Relaxed structures from a DFT study of a Si dangling bond (backed by three O) near the interface of SiO2 on Si(001) under 1.5% biaxial compression

They can include metastable forms and reference structures, such as a clean host or a free molecule. Learned potentials proposed many of the starting structures, and made any amorphous part.

A periodic cell (H5O69Si133, charge -1), relaxed in r2SCAN:
207
Lattice="10.7253 0 0 0 10.7253 0 0.5164 0.1638 30.357" pbc="T T T"
O 2.786 8.064 0.142
O 8.193 2.677 0.228
Si 4.353 4.046 0.604
Si 1.622 6.995 0.589
Si 3.893 9.186 0.605
Si 1.257 1.29 0.705
Si 7.146 1.526 0.765
Si 9.314 3.737 0.8
Si 7.332 7.265 0.777
Si 8.994 8.974 0.76
Si 2.772 5.32 1.839
Si 2.801 0.054 1.958
Si 8.216 5.444 1.977
Si 0.098 8.098 1.979
Si 5.49 8.094 1.965
Si 5.601 2.736 2.061
Si 8.178 10.687 2.133
Si 0.042 2.594 2.19
Si 4.168 1.377 3.349
Si 1.472 4.036 3.349
Si 4.15 6.656 3.277
Si 6.896 4.106 3.419
Si 9.579 6.703 3.404
Si 1.451 9.441 3.359
Si 6.733 9.426 3.448
Si 9.488 1.262 3.554
Si 2.819 2.705 4.733
Si 2.814 8.036 4.668
Si 8.16 8.051 4.734
Si 5.445 0.051 4.812
Si 8.171 2.708 4.81
Si 0.166 5.362 4.781
Si 5.48 5.392 4.753
Si 0.157 10.691 4.854
Si 4.155 4.039 6.131
Si 1.504 6.726 6.123
Si 6.83 6.725 6.139
Si 4.111 9.376 6.121
Si 1.49 1.363 6.152
Si 6.814 1.379 6.173
Si 9.543 4.024 6.162
Si 9.494 9.359 6.166
Si 0.143 2.681 7.541
Si 5.482 2.714 7.534
Si 2.827 5.384 7.515
Si 8.176 5.366 7.505
Si 0.134 8.03 7.512
Si 5.479 8.068 7.508
Si 2.799 10.723 7.518
Si 8.169 10.741 7.523
Si 9.511 1.345 8.921
Si 4.14 1.356 8.878
Si 1.492 4.028 8.893
Si 6.845 4.037 8.908
Si 4.162 6.722 8.913
Si 9.528 6.688 8.886
Si 1.453 9.386 8.898
Si 6.813 9.412 8.895
Si 8.166 8.035 10.223
Si 2.831 2.694 10.277
Si 8.17 2.693 10.303
Si 10.867 5.345 10.264
Si 5.514 5.378 10.284
Si 2.802 8.063 10.284
Si 10.852 10.718 10.289
Si 5.47 10.77 10.262
Si 1.494 1.342 11.641
Si 1.484 6.668 11.646
Si 4.135 9.444 11.645
Si 9.476 9.356 11.617
Si 6.777 1.379 11.675
Si 4.184 4.03 11.664
Si 9.54 4.027 11.671
Si 6.865 6.716 11.654
Si 10.898 2.672 13.015
Si 2.87 5.371 13.044
Si 10.788 7.962 12.965
Si 5.507 8.101 12.959
Si 8.089 10.677 12.959
Si 5.482 2.736 13.128
Si 8.203 5.373 13.054
Si 2.813 10.766 13.076
Si 9.452 1.292 14.238
Si 1.411 9.296 14.264
Si 1.55 3.992 14.402
Si 4.235 6.788 14.37
Si 6.791 9.376 14.431
Si 4.14 1.385 14.531
Si 6.871 4.104 14.496
Si 9.516 6.691 14.488
Si 10.733 10.584 15.561
Si 8.245 2.639 15.709
Si 2.779 8.068 15.673
Si 10.935 5.32 15.766
Si 5.711 5.683 15.832
Si 8.149 8.064 15.837
Si 3.016 2.915 15.939
Si 5.492 10.738 15.851
O 1.081 0.879 16.269
Si 9.954 3.6 16.973
Si 7.143 1.138 17.12
Si 4.183 4.553 17.051
Si 1.773 6.487 17.061
Si 3.919 9.506 17.083
Si 9.291 9.607 17.112
Si 0.819 1.969 17.442
O 2.335 2.567 17.454
Si 6.821 7.024 17.481
O 2.986 5.536 17.601
O 8.226 10.744 17.635
H 3.002 10.441 17.787
H 9.542 3.979 18.332
O 6.634 1.944 18.441
O 4.947 3.971 18.361
O 1.112 7.144 18.39
O 9.852 8.876 18.467
Si 5.263 8.408 18.599
O 11.016 1.159 18.739
Si 6.211 3.343 19.129
O 7.47 4.37 19.172
O 9.468 6.315 19.163
Si 10.505 7.568 19.183
Si 7.893 5.934 19.378
O 5.881 9.67 19.471
O 4.615 7.386 19.716
Si 10.731 1.198 20.332
O 5.735 3.063 20.625
O 9.148 1.129 20.709
O 10.939 7.974 20.679
O 0.608 2.587 20.852
O 4.527 0.759 20.994
O 7.649 6.262 20.963
Si 5.532 10.223 20.965
O 0.711 10.605 20.96
O 3.167 2.951 21.285
Si 4.433 7.496 21.333
Si 4.613 2.299 21.495
Si 10.81 9.27 21.645
O 6.898 10.717 21.64
O 1.444 4.89 21.731
O 2.918 7.12 21.716
Si 1.678 3.28 21.835
O 4.82 9.01 21.766
Si 8.463 0.211 21.872
O 9.215 9.507 21.853
O 5.386 6.466 22.115
Si 6.899 5.993 22.39
Si 2.24 5.972 22.634
O 6.933 4.431 22.831
O 5.133 2.448 23.02
O 0.828 9.044 23.04
O 8.664 0.903 23.308
O 1.391 2.672 23.298
O 3.397 5.124 23.386
O 7.482 6.858 23.623
Si 6.141 3.425 23.84
O 1.331 6.61 23.782
H 1.87 2.981 24.073
Si 0.64 7.996 24.271
O 9.799 7.651 24.365
O 7.149 2.51 24.694
Si 8.003 1.141 24.761
O 5.309 4.311 24.902
Si 3.86 5.021 24.926
Si 8.421 7.095 24.928
O 7.063 10.605 25.167
O 2.742 4.055 25.598
O 3.957 6.461 25.612
O 1.195 8.538 25.639
O 8.608 5.69 25.733
O 9.202 1.338 25.817
O 7.832 8.196 25.959
O 5.319 8.697 25.995
Si 6.761 9.387 26.201
O 0.712 2.657 26.462
Si 2.126 9.556 26.639
Si 4.367 7.584 26.72
Si 2.01 3.489 26.918
Si 9.967 2.176 26.957
Si 8.806 5.122 27.238
O 9.128 3.534 27.266
O 3.092 8.307 27.334
O 3.038 2.529 27.703
O 5.164 4.108 27.72
O 6.866 10.003 27.707
O 1.643 4.736 27.876
O 10.022 5.947 27.95
O 5.231 6.781 27.859
O 1.003 9.783 27.899
O 5.352 1.423 28.026
O 7.455 5.361 28.081
O 10.127 1.209 28.242
Si 4.5 2.755 28.329
Si 5.881 5.41 28.393
Si 6.093 0.198 28.784
Si 0.567 5.463 28.831
Si 10.819 10.604 28.899
O 1.322 6.65 29.619
O 9.687 9.619 29.551
O 5.037 10.015 29.61
H 7.564 7.187 29.703
O 7.129 0.873 29.822
O 4.393 3.018 29.93
O 10.739 4.381 29.898
O 5.67 5.296 30.012
H 2.286 2.427 30.098
O 0.893 0.357 30.237

A periodic cell (H5O69Si133, charge -1), relaxed in r2SCAN:
207
Lattice="10.7253 0 0 0 10.7253 0 0.5164 0.1638 30.357" pbc="T T T"
O 8.213 2.679 0.213
O 2.795 8.045 0.176
Si 4.337 4.044 0.611
Si 3.903 9.173 0.622
Si 1.264 1.266 0.699
Si 7.157 1.536 0.744
Si 1.644 6.973 0.658
Si 9.014 8.957 0.739
Si 9.352 3.732 0.772
Si 7.346 7.248 0.759
Si 2.79 5.309 1.887
Si 2.811 0.046 1.964
Si 8.242 5.433 1.96
Si 0.105 8.099 1.999
Si 5.511 8.078 1.965
Si 5.614 2.738 2.05
Si 8.187 10.68 2.104
Si 0.051 2.577 2.185
Si 4.182 1.376 3.344
Si 4.175 6.649 3.295
Si 1.474 4.015 3.361
Si 6.914 4.105 3.408
Si 9.583 6.696 3.407
Si 1.46 9.442 3.37
Si 6.751 9.421 3.438
Si 9.492 1.249 3.544
Si 2.832 2.696 4.738
Si 2.827 8.032 4.672
Si 8.17 8.047 4.736
Si 5.46 0.047 4.803
Si 8.18 2.7 4.801
Si 0.173 5.355 4.783
Si 5.506 5.386 4.761
Si 0.164 10.692 4.857
Si 4.17 4.035 6.13
Si 1.515 6.72 6.122
Si 6.845 6.723 6.146
Si 4.124 9.375 6.118
Si 1.499 1.359 6.156
Si 6.824 1.375 6.169
Si 9.549 4.017 6.16
Si 9.505 9.355 6.167
Si 0.153 2.68 7.542
Si 5.493 2.709 7.533
Si 2.84 5.381 7.514
Si 8.19 5.363 7.508
Si 0.146 8.026 7.512
Si 5.49 8.066 7.509
Si 2.81 10.72 7.518
Si 8.179 10.739 7.521
Si 9.521 1.343 8.919
Si 4.15 1.354 8.877
Si 1.502 4.027 8.892
Si 6.855 4.035 8.907
Si 4.171 6.72 8.912
Si 9.541 6.684 8.887
Si 1.463 9.383 8.896
Si 6.822 9.411 8.894
Si 8.176 8.034 10.221
Si 2.84 2.692 10.275
Si 8.18 2.691 10.302
Si 10.88 5.345 10.264
Si 5.524 5.376 10.283
Si 2.812 8.061 10.284
Si 10.862 10.718 10.286
Si 5.48 10.77 10.262
Si 1.503 1.342 11.64
Si 1.494 6.669 11.645
Si 4.144 9.444 11.644
Si 9.485 9.357 11.614
Si 6.785 1.38 11.674
Si 4.192 4.029 11.663
Si 9.55 4.028 11.668
Si 6.874 6.716 11.652
Si 10.906 2.672 13.012
Si 2.88 5.371 13.041
Si 10.798 7.965 12.961
Si 5.515 8.101 12.956
Si 8.097 10.677 12.957
Si 5.489 2.735 13.128
Si 8.212 5.373 13.05
Si 2.823 10.767 13.075
Si 9.458 1.295 14.234
Si 1.42 9.297 14.262
Si 1.558 3.994 14.398
Si 4.242 6.788 14.367
Si 6.795 9.379 14.428
Si 4.147 1.383 14.533
Si 6.877 4.106 14.493
Si 9.523 6.695 14.481
Si 10.741 10.589 15.555
Si 8.247 2.64 15.706
Si 2.786 8.067 15.671
Si 10.943 5.325 15.756
Si 5.717 5.686 15.83
Si 8.154 8.067 15.828
Si 3.022 2.917 15.937
Si 5.495 10.732 15.856
O 1.089 0.881 16.266
Si 9.958 3.609 16.96
Si 4.19 4.554 17.048
Si 7.147 1.138 17.119
Si 1.781 6.486 17.057
Si 3.924 9.495 17.092
Si 9.296 9.61 17.1
Si 0.819 1.981 17.428
O 2.337 2.573 17.45
Si 6.827 7.031 17.476
O 2.995 5.538 17.6
O 8.232 10.744 17.631
H 3.004 10.435 17.789
H 9.559 3.986 18.323
O 6.64 1.941 18.444
O 4.954 3.967 18.355
O 1.118 7.139 18.387
O 9.86 8.874 18.449
Si 5.275 8.408 18.615
O 10.993 1.183 18.722
Si 6.223 3.347 19.121
O 7.484 4.371 19.147
O 9.47 6.316 19.159
Si 10.507 7.568 19.17
Si 7.894 5.936 19.365
O 5.875 9.695 19.466
O 4.673 7.385 19.758
Si 10.724 1.233 20.317
O 5.758 3.086 20.625
O 9.145 1.185 20.717
O 10.932 7.987 20.665
O 0.624 2.616 20.824
O 7.632 6.256 20.947
O 0.694 10.628 20.928
O 4.511 0.799 20.973
Si 5.521 10.267 20.951
O 3.18 3.006 21.25
Si 4.466 7.531 21.372
Si 4.614 2.336 21.479
Si 10.782 9.296 21.607
O 6.883 10.78 21.619
O 1.45 4.93 21.697
O 2.946 7.152 21.73
Si 1.689 3.322 21.803
O 4.817 9.063 21.771
O 9.185 9.534 21.8
Si 8.45 0.248 21.858
O 5.43 6.55 22.206
Si 6.94 6.019 22.407
Si 2.227 6.009 22.622
O 6.93 4.457 22.849
O 5.113 2.484 23.012
O 0.783 9.089 23.008
O 8.646 0.9 23.314
O 1.413 2.711 23.267
O 3.364 5.158 23.397
O 7.641 6.861 23.593
O 1.265 6.646 23.728
Si 6.126 3.448 23.844
H 1.864 3.057 24.046
Si 0.675 8.066 24.26
O 9.849 7.782 24.573
O 7.12 2.511 24.692
Si 7.967 1.134 24.76
O 5.29 4.339 24.902
Si 3.833 5.034 24.935
Si 8.458 7.121 24.977
O 7.01 10.602 25.148
O 1.454 8.698 25.489
O 2.727 4.037 25.587
O 3.905 6.473 25.631
O 9.159 1.306 25.827
O 8.632 5.71 25.769
O 7.718 8.175 25.957
O 5.215 8.759 26.029
Si 6.691 9.399 26.198
O 0.685 2.637 26.422
Si 4.321 7.593 26.743
Si 9.947 2.156 26.946
Si 1.96 3.493 26.902
O 9.109 3.511 27.247
Si 1.39 8.318 27.152
Si 8.765 5.093 27.266
O 3.062 8.251 27.444
O 2.965 2.523 27.713
O 5.052 4.12 27.718
O 6.831 10.031 27.694
O 1.575 4.759 27.818
O 5.244 6.794 27.836
O 1.036 9.86 27.806
O 5.283 1.423 28.035
O 7.378 5.273 28.052
O 9.89 5.91 28.094
O 10.127 1.202 28.239
Si 4.428 2.755 28.34
Si 5.821 5.399 28.381
Si 6.065 0.214 28.786
Si 0.552 5.507 28.822
Si 10.837 10.596 28.871
O 9.723 9.591 29.527
O 5.04 10.011 29.628
O 1.346 6.6 29.71
H 7.557 7.161 29.691
O 7.116 0.906 29.795
O 4.358 3.017 29.942
O 10.808 4.357 29.894
O 5.618 5.302 30.002
H 2.28 2.415 30.101
O 0.925 0.328 30.209

A periodic cell (H5O69Si133, net moment 1 μB), relaxed in r2SCAN:
207
Lattice="10.7253 0 0 0 10.7253 0 0.5164 0.1638 30.357" pbc="T T T"
O 2.776 8.064 0.136
O 8.19 2.664 0.227
Si 4.359 4.031 0.61
Si 1.627 6.981 0.597
Si 3.89 9.18 0.611
Si 1.273 1.297 0.716
Si 7.145 1.518 0.78
Si 9.303 3.728 0.811
Si 7.33 7.254 0.778
Si 8.997 8.957 0.778
Si 2.778 5.307 1.841
Si 2.804 0.048 1.966
Si 8.21 5.435 1.985
Si 0.102 8.081 1.988
Si 5.49 8.086 1.965
Si 5.6 2.724 2.072
Si 8.18 10.678 2.14
Si 10.76 2.583 2.195
Si 1.473 4.024 3.349
Si 4.152 6.647 3.28
Si 4.169 1.366 3.36
Si 6.893 4.097 3.427
Si 9.576 6.69 3.411
Si 1.451 9.432 3.364
Si 6.733 9.415 3.453
Si 9.489 1.25 3.563
Si 2.817 2.697 4.739
Si 2.815 8.027 4.671
Si 8.159 8.041 4.74
Si 5.448 0.041 4.818
Si 8.17 2.698 4.815
Si 0.168 5.351 4.783
Si 5.479 5.385 4.759
Si 0.159 10.681 4.86
Si 4.153 4.032 6.135
Si 1.504 6.718 6.125
Si 6.829 6.716 6.144
Si 4.111 9.367 6.124
Si 1.49 1.355 6.156
Si 6.814 1.371 6.178
Si 9.543 4.015 6.164
Si 9.493 9.351 6.17
Si 0.143 2.673 7.544
Si 5.481 2.708 7.537
Si 2.827 5.378 7.519
Si 8.178 5.358 7.508
Si 0.134 8.022 7.515
Si 5.479 8.06 7.513
Si 2.8 10.716 7.521
Si 8.169 10.734 7.527
Si 4.139 1.35 8.88
Si 9.511 1.339 8.923
Si 1.491 4.021 8.895
Si 6.845 4.031 8.909
Si 4.161 6.715 8.916
Si 9.528 6.681 8.888
Si 1.452 9.38 8.899
Si 6.811 9.405 8.897
Si 8.166 8.03 10.223
Si 2.83 2.688 10.277
Si 8.169 2.687 10.304
Si 10.867 5.339 10.264
Si 5.514 5.372 10.285
Si 2.802 8.058 10.284
Si 10.852 10.714 10.289
Si 5.47 10.766 10.263
Si 1.493 1.338 11.642
Si 1.483 6.664 11.644
Si 4.134 9.441 11.645
Si 9.475 9.353 11.616
Si 6.775 1.375 11.675
Si 4.183 4.024 11.664
Si 9.54 4.023 11.671
Si 6.864 6.712 11.654
Si 10.896 2.668 13.015
Si 2.87 5.367 13.04
Si 10.789 7.96 12.961
Si 5.506 8.098 12.957
Si 8.088 10.674 12.958
Si 5.48 2.73 13.128
Si 8.203 5.369 13.052
Si 2.813 10.763 13.076
Si 9.448 1.291 14.237
Si 1.41 9.293 14.261
Si 1.549 3.99 14.398
Si 4.232 6.786 14.365
Si 6.787 9.376 14.428
Si 4.138 1.38 14.531
Si 6.868 4.101 14.492
Si 9.515 6.691 14.481
Si 10.733 10.584 15.556
Si 8.238 2.637 15.709
Si 2.778 8.066 15.671
Si 10.935 5.322 15.757
Si 5.707 5.68 15.826
Si 8.148 8.065 15.827
Si 3.015 2.913 15.935
Si 5.488 10.732 15.854
O 1.083 0.875 16.266
Si 9.95 3.606 16.961
Si 4.181 4.551 17.047
Si 7.139 1.134 17.121
Si 1.774 6.484 17.055
Si 3.914 9.499 17.088
Si 9.288 9.607 17.104
Si 0.814 1.978 17.424
O 2.33 2.57 17.45
Si 6.816 7.028 17.468
O 2.987 5.535 17.6
O 8.224 10.741 17.634
H 2.997 10.436 17.792
H 9.556 3.979 18.327
O 6.629 1.933 18.448
O 4.943 3.965 18.357
O 1.114 7.139 18.387
O 9.852 8.875 18.459
Si 5.266 8.408 18.603
O 10.995 1.183 18.725
Si 6.213 3.342 19.118
O 7.474 4.365 19.149
O 9.465 6.311 19.156
Si 10.501 7.563 19.165
Si 7.887 5.931 19.349
O 5.874 9.682 19.472
O 4.646 7.386 19.743
Si 10.716 1.223 20.313
O 5.747 3.083 20.626
O 9.136 1.161 20.71
O 10.929 7.974 20.667
O 0.605 2.601 20.849
O 7.624 6.26 20.933
O 0.693 10.622 20.931
O 4.511 0.787 20.985
Si 5.517 10.252 20.954
O 3.169 2.99 21.27
Si 4.45 7.523 21.352
Si 4.611 2.327 21.48
Si 10.782 9.288 21.595
O 6.878 10.753 21.638
O 1.438 4.912 21.724
O 2.931 7.145 21.732
Si 1.678 3.3 21.818
O 4.806 9.048 21.773
O 9.19 9.519 21.819
Si 8.446 0.23 21.856
O 5.406 6.526 22.181
Si 6.92 6.012 22.378
Si 2.235 5.991 22.62
O 6.932 4.455 22.842
O 5.115 2.477 23.015
O 0.794 9.076 23.005
O 8.656 0.889 23.311
O 1.409 2.696 23.291
O 3.378 5.152 23.4
O 7.596 6.869 23.577
Si 6.134 3.442 23.833
O 1.297 6.632 23.761
H 1.871 3.057 24.055
Si 0.646 8.033 24.221
O 9.833 7.756 24.535
O 7.133 2.512 24.687
Si 7.988 1.144 24.753
O 5.304 4.329 24.905
Si 3.853 5.025 24.929
Si 8.433 7.108 24.939
O 7.047 10.609 25.178
O 1.351 8.634 25.523
O 2.731 4.063 25.602
O 3.936 6.467 25.636
O 8.628 5.697 25.727
O 9.192 1.337 25.81
O 7.745 8.162 25.957
O 5.257 8.748 26.04
Si 6.737 9.398 26.213
O 0.732 2.61 26.465
Si 4.399 7.556 26.74
Si 2.077 9.375 26.764
Si 9.965 2.175 26.943
Si 2.015 3.472 26.921
Si 8.828 5.129 27.231
O 9.155 3.543 27.25
O 3.099 8.259 27.399
O 3.061 2.503 27.674
O 5.181 4.1 27.715
O 6.872 9.993 27.72
O 1.643 4.704 27.891
O 10.048 5.953 27.937
O 5.259 6.769 27.869
O 0.964 9.807 27.86
O 5.359 1.407 28.019
O 7.477 5.355 28.076
O 10.107 1.201 28.231
Si 4.516 2.745 28.325
Si 5.908 5.388 28.404
Si 6.096 0.189 28.8
Si 0.572 5.448 28.844
Si 10.794 10.628 28.921
O 1.339 6.644 29.608
O 9.707 9.608 29.559
O 5.02 10.005 29.6
H 7.573 7.188 29.699
O 7.128 0.859 29.834
O 4.4 3.012 29.919
O 10.723 4.379 29.902
O 5.689 5.276 30.015
H 2.299 2.449 30.12
O 0.951 0.362 30.189

A periodic cell (H5O69Si133, charge +1), relaxed in r2SCAN:
207
Lattice="10.7253 0 0 0 10.7253 0 0.5164 0.1638 30.357" pbc="T T T"
O 2.765 8.083 0.107
O 8.202 2.664 0.214
Si 4.364 4.025 0.614
Si 1.629 6.987 0.584
Si 3.891 9.186 0.612
Si 1.296 1.33 0.738
Si 7.151 1.525 0.785
Si 9.292 3.74 0.824
Si 7.323 7.254 0.779
Si 8.997 8.947 0.797
Si 2.773 5.304 1.827
Si 2.811 0.053 1.972
Si 8.198 5.439 1.996
Si 0.105 8.072 1.992
Si 5.484 8.088 1.966
Si 5.603 2.725 2.078
Si 8.181 10.682 2.141
Si 10.752 2.592 2.201
Si 4.145 6.647 3.276
Si 4.174 1.368 3.368
Si 1.472 4.03 3.35
Si 6.889 4.098 3.438
Si 9.573 6.688 3.418
Si 1.453 9.432 3.364
Si 6.732 9.416 3.453
Si 9.487 1.251 3.569
Si 2.817 2.7 4.74
Si 2.814 8.027 4.672
Si 8.158 8.044 4.743
Si 5.451 0.042 4.824
Si 8.168 2.699 4.821
Si 0.169 5.352 4.789
Si 5.471 5.387 4.762
Si 0.159 10.68 4.861
Si 4.15 4.034 6.14
Si 1.504 6.72 6.129
Si 6.826 6.718 6.144
Si 4.111 9.366 6.126
Si 1.49 1.356 6.156
Si 6.813 1.373 6.185
Si 9.543 4.015 6.168
Si 9.492 9.353 6.173
Si 0.143 2.672 7.546
Si 5.479 2.709 7.541
Si 2.824 5.379 7.524
Si 8.175 5.36 7.509
Si 0.133 8.024 7.518
Si 5.479 8.06 7.515
Si 2.8 10.717 7.521
Si 8.169 10.735 7.532
Si 9.511 1.339 8.927
Si 4.138 1.35 8.882
Si 1.489 4.021 8.897
Si 6.844 4.033 8.912
Si 4.161 6.716 8.919
Si 9.526 6.681 8.889
Si 1.451 9.382 8.9
Si 6.81 9.406 8.9
Si 8.164 8.03 10.225
Si 2.828 2.688 10.279
Si 8.169 2.688 10.305
Si 10.864 5.339 10.264
Si 5.513 5.372 10.288
Si 2.801 8.059 10.286
Si 10.852 10.714 10.293
Si 5.468 10.767 10.264
Si 1.492 1.339 11.645
Si 1.482 6.664 11.643
Si 4.133 9.442 11.647
Si 9.474 9.353 11.618
Si 6.774 1.376 11.675
Si 4.182 4.024 11.665
Si 9.539 4.023 11.673
Si 6.863 6.712 11.657
Si 10.894 2.669 13.018
Si 2.868 5.367 13.04
Si 10.787 7.959 12.96
Si 5.505 8.099 12.959
Si 8.087 10.675 12.958
Si 5.479 2.729 13.128
Si 8.202 5.369 13.053
Si 2.812 10.763 13.078
Si 9.446 1.291 14.239
Si 1.408 9.291 14.26
Si 1.549 3.991 14.4
Si 4.229 6.787 14.364
Si 6.786 9.378 14.428
Si 4.138 1.38 14.533
Si 6.868 4.099 14.492
Si 9.516 6.689 14.483
Si 10.732 10.583 15.554
Si 8.235 2.636 15.712
Si 2.775 8.065 15.672
Si 10.935 5.323 15.761
Si 5.703 5.678 15.821
Si 8.152 8.069 15.826
Si 3.016 2.914 15.935
Si 5.487 10.732 15.857
O 1.087 0.873 16.259
Si 9.95 3.604 16.962
Si 4.18 4.552 17.048
Si 7.138 1.132 17.124
Si 1.776 6.483 17.059
Si 3.91 9.5 17.089
Si 9.29 9.61 17.107
Si 0.816 1.976 17.415
O 2.332 2.568 17.452
Si 6.813 7.03 17.457
O 2.99 5.537 17.607
O 8.225 10.741 17.643
H 2.997 10.434 17.803
H 9.565 3.971 18.334
O 4.942 3.966 18.361
O 1.12 7.138 18.399
O 6.627 1.928 18.457
O 9.855 8.88 18.469
Si 5.264 8.406 18.599
O 11.001 1.172 18.718
Si 6.215 3.342 19.113
O 7.477 4.363 19.15
O 9.466 6.311 19.162
Si 10.502 7.562 19.162
Si 7.884 5.933 19.323
O 5.868 9.68 19.477
O 4.65 7.387 19.753
Si 10.709 1.224 20.296
O 5.749 3.091 20.628
O 9.129 1.157 20.697
O 10.925 7.972 20.677
O 0.592 2.601 20.841
O 7.603 6.276 20.909
Si 5.508 10.258 20.948
O 0.688 10.631 20.944
O 4.503 0.794 20.991
O 3.165 2.997 21.273
Si 4.453 7.537 21.355
Si 4.61 2.336 21.473
Si 10.766 9.296 21.578
O 6.866 10.761 21.643
O 1.433 4.913 21.702
O 2.929 7.162 21.747
Si 8.434 0.236 21.841
Si 1.668 3.298 21.8
O 4.797 9.061 21.783
O 9.179 9.522 21.825
O 5.403 6.547 22.208
Si 6.92 6.022 22.352
Si 2.231 5.986 22.591
O 6.938 4.472 22.838
O 5.106 2.497 23.017
O 0.761 9.082 23.017
O 8.649 0.897 23.299
O 1.393 2.713 23.284
O 3.364 5.159 23.396
O 7.637 6.879 23.54
O 1.27 6.609 23.743
Si 6.136 3.459 23.819
H 1.877 3.071 24.033
Si 0.603 7.995 24.169
O 9.835 7.764 24.64
Si 7.983 1.162 24.735
O 7.131 2.53 24.686
O 5.312 4.359 24.897
Si 3.855 5.028 24.913
Si 8.402 7.101 24.935
O 7.041 10.627 25.18
O 1.379 8.598 25.503
O 2.737 4.086 25.612
O 3.919 6.489 25.624
O 8.596 5.694 25.724
O 9.198 1.345 25.788
O 7.681 8.151 25.934
O 5.218 8.8 26.077
Si 6.731 9.425 26.215
O 0.76 2.592 26.463
Si 4.468 7.524 26.722
Si 9.978 2.18 26.913
Si 2.035 3.466 26.924
Si 1.8 8.866 26.971
O 9.19 3.551 27.236
Si 8.847 5.131 27.222
O 3.132 8.211 27.449
O 3.092 2.494 27.654
O 5.221 4.088 27.705
O 6.894 9.99 27.724
O 5.312 6.748 27.842
O 1.657 4.687 27.907
O 10.093 5.968 27.88
O 0.991 9.843 27.853
O 5.374 1.391 28.003
O 7.521 5.344 28.103
O 10.109 1.187 28.196
Si 4.546 2.736 28.318
Si 5.948 5.362 28.415
Si 6.111 0.185 28.808
Si 0.58 5.451 28.843
Si 10.772 10.671 28.968
O 1.354 6.693 29.539
O 9.745 9.59 29.556
O 5.023 9.997 29.584
H 7.58 7.2 29.695
O 7.141 0.862 29.832
O 4.425 3.006 29.905
O 10.704 4.424 29.911
O 5.695 5.275 30.013
H 2.316 2.488 30.143
O 0.997 0.399 30.157
